Relaxed structures from a DFT study of a free-standing (100) film of 8 cation layers cut from tetragonal (P42/nmc) HfO2; indexed on a 3.6 × 3.6 × 5.2 Å cell, with 1 HF taken up on each face per 37 Å² cell

They can include metastable forms, forms that only their symmetry keeps from distorting, and reference structures, such as a clean host or a free molecule. Many lattices were held, and may come from another functional. Learned potentials proposed many of the starting structures, and made any amorphous part.

A film (2 F, 2 H, 16 Hf and 32 O atoms), relaxed in r2SCAN+rVV10:
52
Lattice="5.1571 0 0 0 7.1306 0 0 0 30.2" pbc="T T F"
H 3.108 2.17 6.985
F 2.764 0.336 7.263
O 3.132 3.004 7.468
O 0.97 5.33 8.767
Hf 2.221 3.659 9.024
Hf 2.161 6.988 9.033
O 3.425 5.359 9.102
O 1.215 1.767 9.165
O 3.564 0.315 10.547
Hf 4.867 5.319 10.453
O 3.589 3.277 10.575
O 0.952 6.941 10.848
Hf 0.018 1.777 10.854
O 0.976 3.724 10.871
O 1.473 1.759 12.38
O 4.083 5.352 12.35
Hf 2.54 3.572 12.516
Hf 2.581 7.123 12.509
O 4.028 1.783 12.622
O 1.626 5.365 12.802
O 1.047 3.486 14.22
Hf 0.01 5.358 14.224
O 1.06 0.072 14.33
Hf 5.133 1.769 14.325
O 3.646 3.657 14.286
O 3.626 7.038 14.28
O 1.505 5.298 16.002
O 4.088 1.736 16.074
O 1.563 1.858 16.124
Hf 2.622 3.617 16.059
O 4.12 5.378 16.077
Hf 2.56 7.096 16.126
O 0.937 7.122 17.62
Hf 0.093 1.826 17.757
O 3.654 3.615 17.829
Hf 5.12 5.359 17.858
O 1.096 3.617 17.991
O 3.556 7.002 17.954
O 4.204 1.844 19.541
O 1.633 1.695 19.551
O 1.638 5.498 19.645
Hf 2.63 3.604 19.687
O 4.173 5.182 19.811
Hf 2.853 0.022 19.899
Hf 0.256 1.765 21.139
O 1.156 3.603 21.253
O 4.163 0.075 21.412
Hf 0.323 5.557 21.384
O 1.479 0.121 21.552
O 3.689 3.044 21.575
H 3.316 3.321 22.417
F 5.066 5.106 23.215

A film (2 F, 2 H, 16 Hf and 32 O atoms), relaxed in r2SCAN+rVV10:
52
Lattice="5.1571 0 0 0 7.1306 0 0 0 30" pbc="T T F"
F 2.63 6.874 6.985
H 4.29 5.133 7.76
O 1.011 1.896 8.63
O 3.952 4.825 8.606
Hf 2.168 0.202 8.805
O 3.483 1.855 8.769
O 1.33 5.381 8.914
Hf 2.229 3.543 9.046
Hf 4.797 1.802 10.275
O 3.462 6.964 10.38
O 0.838 0.135 10.529
Hf 5.011 5.382 10.472
O 0.848 3.484 10.62
O 3.442 3.621 10.641
O 4.107 1.647 12.231
O 1.409 5.392 12.21
O 4.007 5.397 12.345
Hf 2.544 0.007 12.357
Hf 2.431 3.61 12.445
O 1.573 1.779 12.522
Hf 5.135 1.759 14.013
O 3.584 0.022 14.126
O 3.589 3.514 14.107
O 0.964 3.624 14.068
Hf 5.094 5.391 14.073
O 1.029 7.094 14.143
O 4.133 1.743 15.897
O 1.574 1.841 15.866
Hf 2.639 3.582 15.945
O 1.556 5.301 15.941
O 4.131 5.362 15.878
Hf 2.586 7.118 15.983
O 1.002 0.016 17.484
Hf 0.118 1.821 17.549
O 3.729 3.623 17.663
Hf 0.056 5.35 17.655
O 1.169 3.576 17.793
O 3.634 6.997 17.768
O 1.735 1.694 19.401
O 4.29 1.839 19.363
O 1.72 5.477 19.446
Hf 2.72 3.59 19.536
O 4.261 5.176 19.63
Hf 2.934 0.009 19.721
Hf 0.349 1.752 20.958
O 1.246 3.599 21.09
O 4.249 0.071 21.228
Hf 0.401 5.543 21.199
O 1.564 0.093 21.373
O 3.783 3.033 21.401
H 3.468 3.362 22.249
F 5.078 5.083 23.015

A film (2 F, 2 H, 16 Hf and 32 O atoms), relaxed in r2SCAN+rVV10:
52
Lattice="5.1571 0 0 0 7.1306 0 0 0 30.6" pbc="T T F"
H 3.355 5.834 7.024
F 3.033 3.996 7.226
O 3.386 6.654 7.529
O 1.271 1.918 8.777
Hf 2.509 3.554 9.025
Hf 2.497 0.226 9.079
O 3.725 1.866 9.105
O 1.518 5.423 9.231
O 4.019 4.026 10.368
Hf 0.003 1.93 10.457
O 3.892 6.957 10.687
O 1.257 0.33 10.876
O 1.395 3.426 10.948
Hf 0.316 5.458 10.886
O 4.258 2.071 12.302
O 1.807 5.494 12.293
Hf 2.858 0.066 12.54
Hf 2.791 3.648 12.58
O 4.303 5.184 12.707
O 1.846 1.766 12.988
O 4.173 0.186 14.117
Hf 0.233 1.828 14.206
O 1.42 3.859 14.183
O 3.978 3.391 14.545
O 1.489 6.917 14.53
Hf 0.031 5.423 14.553
Hf 2.55 3.492 16.041
O 3.759 5.524 16.049
O 1.092 1.998 16.064
O 1.161 5.057 16.411
Hf 2.348 7.087 16.388
O 3.565 1.599 16.477
O 0.735 0.018 17.605
O 3.435 3.731 17.887
Hf 4.948 5.267 18.014
Hf 4.88 1.719 18.055
O 0.774 3.421 18.301
O 3.48 6.844 18.292
O 1.187 5.49 19.645
O 1.324 1.454 19.718
Hf 2.266 3.456 19.708
O 3.847 1.958 19.908
Hf 2.579 6.985 20.138
O 3.72 4.889 20.226
O 1.063 3.492 21.363
Hf 0.087 1.558 21.516
O 4.015 7.049 21.49
Hf 0.073 5.361 21.569
O 1.312 6.997 21.817
O 4.362 2.256 23.072
F 4.705 4.917 23.366
H 4.392 3.077 23.576
